Relaxed surfaces of ScCoTe (F-43m)

Miller indices refer to the conventional cell with roughly a = 6.0 Å. A slab's termination, or an adsorbate's site, needn't be the most stable one. Unless it was free, the lattice is the bulk crystal's, which may come from another functional.

A (110) slab (4 Co, 4 Sc and 4 Te atoms), relaxed in RPBE:
12
Lattice="4.3209 0 0 0 6.1107 0 0 0 21.3813" pbc="T T F"
Te 0 3.084 7.308
Sc 0 0.044 7.552
Co 2.16 1.527 7.669
Sc 2.16 3.009 9.559
Co 0 4.612 9.601
Te 2.16 6.056 9.641
Te 0 3.001 11.74
Co 2.16 1.557 11.781
Sc 0 6.064 11.822
Co 0 4.582 13.712
Sc 2.16 3.099 13.83
Te 2.16 0.029 14.074

A (110) slab with H added as an adsorbate (8 Co, 1 H, 8 Sc and 8 Te atoms, net moment 1 μB), relaxed in RPBE with the first 12 atoms held:
25
Lattice="4.3209 6.1107 0 -4.3209 6.1107 0 0 0 21.3813" pbc="T T F"
Te 0 3.084 6.058
Te 0 9.195 6.058
Sc 0 0.044 6.302
Sc 0 6.154 6.302
Co -2.16 7.638 6.419
Co 2.16 7.638 6.419
Sc -2.16 9.119 8.309
Sc 2.16 9.119 8.309
Co 0 4.612 8.351
Te -2.16 6.056 8.391
Te 2.16 6.056 8.391
Co 0 10.723 8.351
Te 0 3.01 10.453
Sc 0 6.079 10.55
Co -2.161 7.645 10.541
Co 2.161 7.645 10.541
Te 0 9.099 10.514
Sc 0 12.16 10.57
Co 0 10.664 12.474
Sc -2.125 3.012 12.641
Sc 2.125 3.012 12.641
Co 0 4.491 12.68
Te -2.149 6.071 12.763
Te 2.149 6.07 12.763
H 0 3.175 13.602
